Relaxed point defects in GeSi (P-6m2)

Each is one defect in a periodic cell, named by the atoms that it adds and removes. Nearby atoms may have rearranged, and its site needn't be the most stable one. Unless it was free, the lattice is the bulk crystal's, which may come from another functional.

One Ge vacancy (Ge27Si28, charge -2), loosely relaxed in r2SCAN+rVV10:
55
Lattice="-7.7986 -6.7538 0 -9.7482 3.3769 0 0 0 -12.9025" pbc="T T T"
Ge -11.5 -4.55 -11.664
Ge -9.701 -1.204 -11.66
Ge -5.994 -1.203 -11.668
Ge -13.831 -1.108 -11.684
Ge -1.861 -1.037 -11.672
Ge -7.743 2.37 -11.651
Ge -9.255 -5.443 -10.852
Ge -6.371 -5.449 -10.913
Ge -7.892 -2.782 -10.924
Ge -11.798 -2.256 -10.852
Ge -3.912 -2.194 -10.835
Ge -9.681 1.079 -10.847
Ge -5.795 1.098 -10.826
Si -7.826 -2.258 -8.478
Si -15.651 -2.231 -8.473
Si -9.698 -5.596 -8.44
Si -11.721 -2.24 -8.428
Si -3.907 -2.23 -8.417
Si -9.744 1.124 -8.422
Si -5.843 1.131 -8.41
Si -11.678 -4.508 -7.666
Si -13.683 -1.131 -7.674
Si -9.752 -1.14 -7.652
Si -5.883 -1.141 -7.661
Si -1.941 -1.109 -7.662
Si -7.803 2.266 -7.657
Si -7.793 -4.479 -7.587
Si -11.68 -4.505 -5.279
Si -7.795 -4.498 -5.254
Si -13.66 -1.123 -5.288
Si -9.75 -1.134 -5.273
Si -5.863 -1.131 -5.282
Si -1.939 -1.119 -5.277
Si -7.799 2.26 -5.28
Si -9.728 -5.619 -4.477
Si -7.802 -2.253 -4.486
Si -15.602 -2.241 -4.493
Si -11.707 -2.245 -4.501
Si -3.897 -2.238 -4.507
Si -9.739 1.127 -4.501
Si -5.842 1.135 -4.514
Ge -9.626 -5.564 -2.064
Ge -7.81 -2.351 -2.075
Ge -15.689 -2.194 -2.084
Ge -11.706 -2.247 -2.076
Ge -3.893 -2.231 -2.08
Ge -9.721 1.132 -2.083
Ge -5.83 1.128 -2.091
Ge -11.647 -4.531 -1.221
Ge -13.68 -1.134 -1.229
Ge -9.734 -1.142 -1.217
Ge -5.884 -1.144 -1.223
Ge -1.929 -1.102 -1.225
Ge -7.769 2.281 -1.218
Ge -7.774 -4.501 -0.797

One Si vacancy (Ge28Si27, charge -2), loosely relaxed in r2SCAN+rVV10:
55
Lattice="-7.7986 -6.7538 0 -9.7482 3.3769 0 0 0 -12.9025" pbc="T T T"
Ge -8.319 -4.698 -11.716
Ge -5.857 -1.201 -11.726
Ge -13.724 -1.121 -11.737
Ge -9.847 -1.088 -11.708
Ge -7.725 2.235 -11.709
Ge -11.173 -4.706 -11.612
Ge -1.883 -0.572 -11.582
Ge -11.778 -2.387 -10.901
Ge -7.913 -2.35 -10.89
Ge -15.823 -2.222 -10.903
Ge -3.78 -2.198 -10.887
Ge -5.692 1.089 -10.872
Ge -9.823 1.192 -10.887
Ge -9.826 -5.662 -8.815
Si -15.671 -2.266 -8.478
Si -11.76 -2.281 -8.474
Si -7.843 -2.302 -8.47
Si -3.921 -2.266 -8.467
Si -9.798 1.098 -8.467
Si -5.875 1.112 -8.46
Si -7.895 -4.571 -7.725
Si -11.719 -4.537 -7.702
Si -13.705 -1.155 -7.715
Si -9.794 -1.171 -7.715
Si -5.891 -1.16 -7.718
Si -1.984 -1.129 -7.706
Si -7.844 2.22 -7.719
Si -7.844 -4.533 -5.361
Si -11.736 -4.533 -5.343
Si -13.687 -1.162 -5.331
Si -9.791 -1.154 -5.341
Si -5.881 -1.159 -5.331
Si -1.984 -1.158 -5.348
Si -7.829 2.22 -5.335
Si -9.787 -5.656 -4.605
Si -15.645 -2.273 -4.556
Si -11.731 -2.283 -4.559
Si -7.841 -2.279 -4.566
Si -3.92 -2.275 -4.552
Si -9.784 1.106 -4.568
Si -5.873 1.102 -4.544
Ge -9.791 -5.681 -2.225
Ge -9.788 1.122 -2.151
Ge -15.648 -2.268 -2.131
Ge -11.724 -2.301 -2.141
Ge -7.84 -2.284 -2.143
Ge -3.886 -2.253 -2.136
Ge -5.842 1.111 -2.119
Ge -7.885 -4.553 -1.255
Ge -13.684 -1.155 -1.282
Ge -5.873 -1.174 -1.275
Ge -9.79 -1.142 -1.268
Ge -7.813 2.211 -1.265
Ge -11.673 -4.553 -1.188
Ge -1.954 -1.139 -1.173

One interstitial Ge atom (Ge29Si28, charge +2), relaxed in r2SCAN+rVV10:
57
Lattice="-7.7986 -6.7538 0 -9.7482 3.3769 0 0 0 -12.9025" pbc="T T T"
Ge -9.753 3.362 -12.88
Ge -11.695 -4.479 -11.688
Ge -13.65 -1.158 -11.69
Ge -9.788 -1.134 -11.689
Ge -5.849 -1.13 -11.688
Ge -7.801 -4.4 -11.643
Ge -2.062 -1.176 -11.636
Ge -7.712 2.176 -11.635
Ge -9.764 -5.601 -10.793
Ge -15.587 -2.251 -10.789
Ge -3.979 -2.309 -10.752
Ge -11.711 -2.247 -10.787
Ge -7.818 -2.143 -10.765
Ge -9.756 1.107 -10.799
Ge -5.756 1.082 -10.753
Si -9.74 -5.617 -8.381
Si -15.6 -2.244 -8.377
Si -11.699 -2.238 -8.391
Si -7.805 -2.228 -8.369
Si -3.904 -2.248 -8.362
Si -9.75 1.145 -8.385
Si -5.835 1.134 -8.363
Si -11.685 -4.497 -7.637
Si -7.798 -4.499 -7.636
Si -13.649 -1.138 -7.636
Si -9.76 -1.119 -7.637
Si -5.85 -1.127 -7.63
Si -1.951 -1.123 -7.638
Si -7.797 2.247 -7.638
Si -11.682 -4.499 -5.269
Si -7.795 -4.498 -5.263
Si -13.648 -1.14 -5.27
Si -9.755 -1.121 -5.269
Si -5.848 -1.125 -5.274
Si -1.947 -1.125 -5.267
Si -7.794 2.247 -5.266
Si -9.736 -5.624 -4.519
Si -15.599 -2.251 -4.522
Si -3.898 -2.256 -4.547
Si -11.694 -2.247 -4.516
Si -7.796 -2.233 -4.533
Si -9.744 1.135 -4.521
Si -5.83 1.133 -4.539
Ge -3.965 -2.304 -2.154
Ge -9.757 -5.59 -2.108
Ge -15.585 -2.246 -2.113
Ge -11.701 -2.243 -2.12
Ge -7.811 -2.137 -2.138
Ge -9.751 1.115 -2.106
Ge -5.753 1.091 -2.147
Ge -7.797 -4.4 -1.266
Ge -2.047 -1.171 -1.263
Ge -7.713 2.177 -1.267
Ge -11.69 -4.482 -1.217
Ge -13.644 -1.162 -1.221
Ge -9.781 -1.135 -1.217
Ge -5.838 -1.133 -1.222

One interstitial Ge atom (Ge29Si28, charge -2), loosely relaxed in r2SCAN+rVV10:
57
Lattice="-7.7986 -6.7538 0 -9.7482 3.3769 0 0 0 -12.9025" pbc="T T T"
Ge -9.073 -3.781 -12.373
Ge -11.824 -4.51 -11.681
Ge -5.846 -1.204 -11.722
Ge -13.611 -1.131 -11.707
Ge -2.008 -1.123 -11.728
Ge -9.775 -1.037 -11.681
Ge -7.838 2.148 -11.709
Ge -15.365 -2.437 -10.752
Ge -3.914 -2.277 -10.795
Ge -11.682 -2.237 -10.798
Ge -5.914 1.043 -10.783
Ge -9.835 1.219 -10.763
Ge -9.917 -5.715 -10.708
Ge -7.811 -2.145 -10.718
Ge -7.658 -4.678 -10.423
Si -3.874 -2.257 -8.386
Si -11.635 -2.213 -8.391
Si -5.822 1.128 -8.382
Si -9.741 1.203 -8.368
Si -9.785 -5.618 -8.287
Si -15.441 -2.314 -8.336
Si -7.78 -2.177 -8.306
Si -7.713 -4.517 -7.807
Si -11.702 -4.458 -7.62
Si -13.554 -1.12 -7.612
Si -9.724 -1.055 -7.636
Si -5.781 -1.104 -7.638
Si -1.948 -1.124 -7.61
Si -7.747 2.218 -7.592
Si -7.741 -4.499 -5.367
Si -11.675 -4.478 -5.268
Si -13.586 -1.115 -5.257
Si -9.713 -1.099 -5.284
Si -5.792 -1.108 -5.294
Si -1.921 -1.117 -5.265
Si -7.754 2.251 -5.242
Si -9.713 -5.6 -4.589
Si -7.752 -2.236 -4.619
Si -15.558 -2.231 -4.535
Si -11.646 -2.234 -4.503
Si -3.864 -2.241 -4.524
Si -9.717 1.143 -4.518
Si -5.812 1.133 -4.516
Ge -9.728 -5.643 -2.19
Ge -7.802 -2.293 -2.23
Ge -15.525 -2.315 -2.125
Ge -11.677 -2.287 -2.1
Ge -3.9 -2.28 -2.123
Ge -9.752 1.088 -2.12
Ge -5.833 1.07 -2.119
Ge -7.739 -4.563 -1.325
Ge -5.871 -1.202 -1.27
Ge -1.955 -1.145 -1.272
Ge -7.788 2.179 -1.255
Ge -11.687 -4.563 -1.237
Ge -13.611 -1.161 -1.242
Ge -9.721 -1.179 -1.238

One interstitial Ge atom (Ge29Si28, charge -1, atomic moments summing to 0.4 μB), loosely relaxed in r2SCAN+rVV10:
57
Lattice="-7.7986 -6.7538 0 -9.7482 3.3769 0 0 0 -12.9025" pbc="T T T"
Ge -9.088 -3.75 -12.387
Ge -11.812 -4.511 -11.689
Ge -5.827 -1.196 -11.722
Ge -13.607 -1.132 -11.705
Ge -1.994 -1.123 -11.726
Ge -9.781 -1.042 -11.693
Ge -7.817 2.15 -11.712
Ge -15.367 -2.433 -10.756
Ge -3.902 -2.279 -10.798
Ge -11.681 -2.24 -10.801
Ge -5.893 1.044 -10.788
Ge -9.815 1.209 -10.781
Ge -9.896 -5.705 -10.723
Ge -7.802 -2.113 -10.72
Ge -7.646 -4.631 -10.424
Si -3.882 -2.267 -8.392
Si -11.645 -2.221 -8.396
Si -5.822 1.114 -8.387
Si -9.753 1.192 -8.38
Si -9.794 -5.624 -8.302
Si -15.448 -2.333 -8.336
Si -7.795 -2.165 -8.307
Si -7.726 -4.517 -7.808
Si -11.708 -4.473 -7.622
Si -13.568 -1.131 -7.615
Si -9.745 -1.058 -7.629
Si -5.79 -1.116 -7.636
Si -1.962 -1.126 -7.616
Si -7.754 2.199 -7.598
Si -7.755 -4.508 -5.371
Si -11.684 -4.489 -5.268
Si -13.602 -1.125 -5.257
Si -9.73 -1.107 -5.274
Si -5.808 -1.119 -5.285
Si -1.935 -1.124 -5.265
Si -7.768 2.236 -5.247
Si -9.721 -5.609 -4.584
Si -7.768 -2.244 -4.602
Si -15.568 -2.245 -4.534
Si -11.66 -2.241 -4.497
Si -3.874 -2.25 -4.515
Si -9.727 1.139 -4.51
Si -5.82 1.124 -4.512
Ge -9.713 -5.633 -2.183
Ge -7.781 -2.287 -2.209
Ge -15.516 -2.309 -2.12
Ge -11.666 -2.273 -2.093
Ge -3.883 -2.272 -2.115
Ge -9.739 1.108 -2.112
Ge -5.819 1.08 -2.116
Ge -7.728 -4.563 -1.309
Ge -5.853 -1.191 -1.265
Ge -1.943 -1.135 -1.266
Ge -7.773 2.188 -1.253
Ge -11.677 -4.552 -1.24
Ge -13.606 -1.155 -1.239
Ge -9.71 -1.163 -1.247

One interstitial Si atom (Ge28Si29, charge +2), relaxed in r2SCAN+rVV10:
57
Lattice="-7.7986 -6.7538 0 -9.7482 3.3769 0 0 0 -12.9025" pbc="T T T"
Ge -5.868 -3.409 -12.764
Ge -11.716 -4.543 -11.671
Ge -1.976 -1.172 -11.67
Ge -9.784 -1.132 -11.672
Ge -7.874 2.227 -11.672
Si -7.925 -4.567 -11.629
Ge -13.589 -1.229 -11.605
Ge -5.904 -1.034 -11.616
Ge -15.67 -2.279 -10.785
Ge -7.862 -2.285 -10.779
Ge -3.92 -2.261 -10.764
Ge -9.791 1.098 -10.763
Ge -9.805 -5.683 -10.749
Ge -11.635 -2.332 -10.725
Ge -5.899 1.225 -10.734
Si -9.784 -5.645 -8.352
Si -15.637 -2.253 -8.366
Si -7.826 -2.273 -8.361
Si -3.938 -2.268 -8.352
Si -9.785 1.111 -8.366
Si -11.719 -2.27 -8.336
Si -5.89 1.127 -8.339
Si -11.73 -4.53 -7.603
Si -7.836 -4.529 -7.61
Si -13.682 -1.155 -7.617
Si -1.986 -1.157 -7.619
Si -9.769 -1.149 -7.614
Si -5.887 -1.148 -7.616
Si -7.847 2.236 -7.615
Si -1.985 -1.16 -5.251
Si -11.729 -4.529 -5.245
Si -7.828 -4.526 -5.242
Si -13.681 -1.154 -5.243
Si -9.766 -1.151 -5.245
Si -5.884 -1.145 -5.241
Si -7.843 2.233 -5.245
Si -9.775 -5.655 -4.516
Si -15.63 -2.266 -4.492
Si -11.717 -2.269 -4.513
Si -7.822 -2.274 -4.49
Si -3.935 -2.273 -4.505
Si -9.782 1.104 -4.498
Si -5.882 1.12 -4.507
Ge -9.833 -5.697 -2.122
Ge -15.647 -2.28 -2.075
Ge -11.651 -2.303 -2.119
Ge -3.921 -2.265 -2.096
Ge -7.847 -2.248 -2.079
Ge -9.786 1.112 -2.1
Ge -5.894 1.203 -2.109
Ge -7.925 -4.564 -1.198
Ge -11.721 -4.534 -1.206
Ge -13.615 -1.211 -1.245
Ge -1.982 -1.183 -1.201
Ge -9.781 -1.129 -1.201
Ge -5.886 -1.065 -1.244
Ge -7.864 2.219 -1.201

One interstitial Si atom (Ge28Si29, charge -2), loosely relaxed in r2SCAN+rVV10:
57
Lattice="-7.7986 -6.7538 0 -9.7482 3.3769 0 0 0 -12.9025" pbc="T T T"
Ge -11.706 -4.552 -11.703
Ge -7.767 -4.571 -11.693
Ge -13.623 -1.183 -11.748
Ge -9.724 -1.162 -11.696
Ge -5.822 -1.174 -11.686
Ge -1.938 -1.186 -11.694
Ge -7.78 2.189 -11.704
Ge -9.74 -5.666 -10.848
Ge -15.539 -2.3 -10.813
Ge -11.659 -2.284 -10.838
Ge -7.774 -2.302 -10.819
Ge -3.866 -2.308 -10.829
Ge -9.724 1.1 -10.807
Ge -5.834 1.077 -10.792
Si -9.864 -5.658 -8.447
Si -15.259 -2.417 -8.43
Si -11.485 -2.288 -8.439
Si -3.8 -2.337 -8.427
Si -7.793 -2.143 -8.411
Si -5.848 1.01 -8.398
Si -9.763 1.205 -8.415
Si -11.764 -4.538 -7.68
Si -13.382 -1.209 -7.709
Si -1.934 -1.103 -7.655
Si -9.684 -1.009 -7.659
Si -7.751 2.143 -7.672
Si -5.757 -1.29 -7.642
Si -8.611 -4.075 -7.363
Si -6.252 -4.154 -7.037
Si -11.717 -4.518 -5.309
Si -5.817 -1.185 -5.293
Si -13.561 -1.147 -5.344
Si -9.72 -1.092 -5.301
Si -1.944 -1.113 -5.289
Si -7.799 2.26 -5.325
Si -7.97 -4.421 -5.167
Si -15.626 -2.155 -4.814
Si -5.861 1.106 -4.562
Si -9.844 -5.652 -4.461
Si -11.641 -2.26 -4.544
Si -3.862 -2.295 -4.54
Si -7.798 -2.193 -4.476
Si -9.748 1.15 -4.54
Ge -15.603 -2.309 -2.293
Ge -9.775 -5.689 -2.07
Ge -11.674 -2.294 -2.137
Ge -7.795 -2.276 -2.081
Ge -3.885 -2.326 -2.132
Ge -9.733 1.099 -2.133
Ge -5.854 1.067 -2.148
Ge -7.774 -4.582 -1.271
Ge -13.666 -1.228 -1.302
Ge -7.778 2.214 -1.266
Ge -11.722 -4.558 -1.245
Ge -9.749 -1.159 -1.239
Ge -5.824 -1.192 -1.24
Ge -1.946 -1.21 -1.236

One interstitial Si atom (Ge28Si29, charge -1, atomic moments summing to 0.4 μB), loosely relaxed in r2SCAN+rVV10:
57
Lattice="-7.7986 -6.7538 0 -9.7482 3.3769 0 0 0 -12.9025" pbc="T T T"
Ge -7.772 -4.559 -11.683
Ge -11.704 -4.548 -11.712
Ge -13.628 -1.178 -11.73
Ge -9.727 -1.15 -11.701
Ge -5.823 -1.166 -11.689
Ge -1.941 -1.176 -11.704
Ge -7.783 2.213 -11.712
Ge -9.744 -5.661 -10.856
Ge -11.658 -2.283 -10.851
Ge -15.55 -2.287 -10.804
Ge -7.778 -2.288 -10.831
Ge -3.869 -2.299 -10.832
Ge -9.727 1.112 -10.823
Ge -5.839 1.089 -10.81
Si -9.864 -5.673 -8.459
Si -11.481 -2.297 -8.456
Si -15.261 -2.421 -8.421
Si -3.804 -2.339 -8.431
Si -7.791 -2.137 -8.424
Si -5.853 1.021 -8.41
Si -9.761 1.202 -8.426
Si -11.759 -4.543 -7.688
Si -13.373 -1.219 -7.713
Si -1.936 -1.12 -7.656
Si -9.684 -1.023 -7.662
Si -7.756 2.142 -7.659
Si -5.758 -1.278 -7.644
Si -8.595 -4.087 -7.393
Si -6.257 -4.14 -7.011
Si -11.718 -4.53 -5.313
Si -13.572 -1.169 -5.348
Si -5.823 -1.194 -5.295
Si -9.727 -1.118 -5.301
Si -1.946 -1.143 -5.291
Si -7.8 2.228 -5.312
Si -7.965 -4.436 -5.188
Si -15.612 -2.208 -4.736
Si -5.856 1.094 -4.553
Si -9.834 -5.672 -4.476
Si -11.649 -2.28 -4.537
Si -3.871 -2.308 -4.543
Si -7.799 -2.208 -4.476
Si -9.751 1.127 -4.536
Ge -15.594 -2.28 -2.241
Ge -9.762 -5.673 -2.08
Ge -11.67 -2.287 -2.13
Ge -7.79 -2.265 -2.079
Ge -3.883 -2.301 -2.132
Ge -9.736 1.106 -2.13
Ge -5.85 1.083 -2.141
Ge -7.779 -4.563 -1.258
Ge -13.65 -1.199 -1.286
Ge -7.786 2.222 -1.273
Ge -11.715 -4.551 -1.25
Ge -9.745 -1.153 -1.239
Ge -5.826 -1.177 -1.239
Ge -1.946 -1.192 -1.242
